Computed properties of OsAg2CuO4 (P2/m)

This crystal was modelled from FeAg2CuO4 (P2/m; itself a constructed crystal) by replacing Fe by Os.

Method
We optimised the atoms and lattice with plane-wave r2SCAN in VASP, keeping the symmetry. For comparison we relaxed it with PBEsol (VASP) and the machine-learned potential MACE-MPA-0.

Computing times, on virtual CPUs of a shared AMD EPYC server
Method | k-points | One run
r2SCAN (VASP) | 8×14×7 | not given
r2SCAN (GPAW) | 8×14×7 | 15 min on 8 CPUs
PBEsol (VASP) | 8×14×7 | not given
TASK (VASP) | 8×14×7 | not given
MACE-MPA-0 | n/a | under 1 s on 1 CPU
PBEsol+DMFT (w2dynamics) | 12×6×6 | not given
One run is the wall time to compute the 8-atom cell from scratch, at fixed geometry with those k-points, plus any analysis of its bands, orbitals and charges, which differs between methods. DMFT's k-points and times are for primitive cells, which can have fewer atoms, and one run covers its bands and all the iterations of its loop.

A machine-learned potential finds that this structure, once disturbed, distorts and gains at least 21 meV per atom. The density of states is a broadened average over interpolated bands, and can be 20% or more from the value at the Fermi level itself.

Structure
The crystal is monoclinic (P2/m). Its primitive cell in extended XYZ format, in Å:
8
Lattice="0 -1.9023 5.2969 2.7875 0 0 0 6.9315 -0.2046" pbc="T T T"
O 0 2.28 0.586
O 0 2.749 4.506
O 1.394 3.946 2.305
O 1.394 1.083 2.787
Os 0 2.515 2.546
Cu 1.394 3.466 -0.102
Ag 0 0 0
Ag 1.394 -0.951 2.648

Stability
At 0 K, MACE-MPA-0 finds no imaginary vibration in a supercell of 16 atoms.

Properties
Property | r2SCAN | PBEsol | MACE-MPA-0
Formation energy (eV/atom) | −0.591 | −0.523 | n/a
Volume per atom (Å³) | 12.66 | 12.48 | 13.44
Bulk modulus (GPa) | n/a | n/a | 85
Density of states at E_F (states/eV per atom) | 0.47 | 0.49 | n/a

It has no band gap in r2SCAN, and the states at the Fermi level are mainly Os d and O p. Dynamical mean-field theory (PBEsol+DMFT in w2dynamics; U = 9.4 eV and J = 0.98 eV on Cu d; a static U of 8 eV on O p) describes the paramagnet at 600 K. Such results depend on U and J, and some true Mott insulators stay metals. The paramagnet is a Fermi liquid. It has a mass enhancement of 1.8 and no large unscreened d moment.